Relaxed structures: P-421m BaS3(001) on P42/mmc PtS(101)

1 cell of BaS3(001) on 2 of PtS(101), with [100] along [010]; the film is strained by +2.5% and +1.2% in the plane and −1.1% along its normal. The learned potential PET-MAD placed the film on the substrate, for up to three pairs of terminations. DFT then relaxed up to 6 Å on each side of the interface, with the rest of the substrate held and the rest of the film rigid, and the same atoms of each slab alone.

The interface (10 Ba, 32 Pt and 62 S atoms), relaxed in r2SCAN+rVV10:
104
Lattice="6.9529 0 0 0 7.0396 0 0 0 57.6" pbc="T T F"
S 0 3.448 6.87
S 3.476 3.448 6.87
Pt 1.737 2.14 7.661
Pt 5.214 2.14 7.661
Pt 0.003 5.553 7.677
Pt 3.479 5.553 7.677
S 0.001 0.762 8.325
S 3.477 0.762 8.325
S 0.002 5.122 9.881
S 3.478 5.122 9.881
Pt 0 0.27 10.599
Pt 3.477 0.27 10.599
Pt 1.74 3.781 10.595
Pt 5.217 3.781 10.595
S 0.002 2.452 11.357
S 3.478 2.452 11.357
S 0 6.826 12.862
S 3.476 6.826 12.862
Pt 0 1.975 13.618
Pt 3.476 1.975 13.618
Pt 1.738 5.495 13.618
Pt 5.215 5.495 13.618
S 0 4.164 14.374
S 3.476 4.164 14.374
S 0 1.503 15.885
S 3.476 1.503 15.885
Pt 1.738 0.172 16.641
Pt 5.215 0.172 16.641
Pt 0 3.692 16.641
Pt 3.476 3.692 16.641
S 0 5.881 17.396
S 3.476 5.881 17.396
S 0 3.22 18.908
S 3.476 3.22 18.908
Pt 1.738 1.889 19.664
Pt 5.215 1.889 19.664
Pt 0 5.409 19.664
Pt 3.476 5.409 19.664
S 0 0.558 20.419
S 3.476 0.558 20.419
S 0 4.937 21.931
S 3.476 4.937 21.931
Pt 0 0.086 22.687
Pt 3.476 0.086 22.687
Pt 1.738 3.606 22.687
Pt 5.215 3.606 22.687
S 0 2.275 23.442
S 3.476 2.275 23.442
S 3.471 6.641 24.95
S 0 6.648 24.956
Pt 3.471 1.788 25.698
Pt 6.951 1.794 25.71
Pt 1.735 5.318 25.737
Pt 5.213 5.318 25.718
S 3.483 3.979 26.482
S 6.94 3.982 26.501
S 3.465 1.241 27.929
S 6.942 1.257 27.95
Pt 3.463 3.43 28.734
Pt 1.724 6.923 28.652
Pt 5.203 6.938 28.662
Pt 6.945 3.449 28.768
S 3.477 5.631 29.559
S 6.926 5.648 29.582
S 3.362 2.528 30.82
S 0.069 2.589 30.885
S 1.756 3.372 31.825
Ba 1.733 0.153 32.094
Ba 5.092 4.438 32.471
S 5.043 0.691 33.219
S 3.762 1.898 34.306
S 6.348 6.546 34.348
S 0.244 3.001 34.65
S 2.78 5.445 34.584
S 1.51 4.227 35.736
Ba 1.543 0.728 36.528
Ba 5.02 4.247 36.525
S 5.019 0.732 37.389
S 3.795 2.006 38.492
S 6.245 6.496 38.492
S 0.283 3.008 38.675
S 2.803 5.493 38.676
S 1.544 4.249 39.781
Ba 1.543 0.728 40.647
Ba 5.02 4.247 40.645
S 5.019 0.732 41.508
S 3.795 2.006 42.612
S 6.245 6.496 42.611
S 0.283 3.008 42.794
S 2.803 5.493 42.795
S 1.544 4.249 43.9
Ba 1.543 0.728 44.767
Ba 5.02 4.247 44.764
S 5.018 0.734 45.604
S 3.772 1.988 46.71
S 6.261 6.51 46.708
S 0.306 2.989 46.993
S 2.777 5.51 46.987
S 1.542 4.253 48.085
Ba 1.533 0.727 48.938
Ba 5.016 4.244 48.921
S 5.01 0.726 49.565
S 3.818 1.958 50.733
S 6.206 6.535 50.734

The strained slab of P-421m BaS3(001) alone (10 Ba and 30 S atoms), relaxed in r2SCAN+rVV10:
40
Lattice="6.9529 0 0 0 7.0396 0 0 0 33.6" pbc="T T F"
S 0.325 3.017 6.744
S 2.723 5.475 6.748
S 1.522 4.245 7.928
Ba 1.526 0.73 8.511
Ba 5.004 4.249 8.505
S 5.005 0.726 9.368
S 3.764 1.981 10.463
S 6.245 6.51 10.465
S 0.291 2.99 10.763
S 2.765 5.5 10.762
S 1.528 4.245 11.878
Ba 1.528 0.724 12.687
Ba 5.005 4.242 12.684
S 5.004 0.728 13.548
S 6.23 6.492 14.65
S 3.78 2.002 14.651
S 0.269 3.003 14.833
S 2.789 5.488 14.834
S 1.53 4.245 15.939
Ba 1.528 0.724 16.806
Ba 5.005 4.242 16.803
S 5.004 0.728 17.667
S 3.78 2.002 18.77
S 6.23 6.492 18.769
S 0.269 3.003 18.953
S 2.789 5.488 18.953
S 1.53 4.245 20.059
Ba 1.528 0.724 20.925
Ba 5.005 4.242 20.923
S 5.004 0.73 21.763
S 3.757 1.984 22.869
S 6.246 6.505 22.867
S 2.762 5.505 23.146
S 0.292 2.985 23.152
S 1.528 4.248 24.244
Ba 1.518 0.722 25.097
Ba 5.001 4.24 25.08
S 4.995 0.722 25.723
S 3.803 1.953 26.891
S 6.191 6.531 26.893
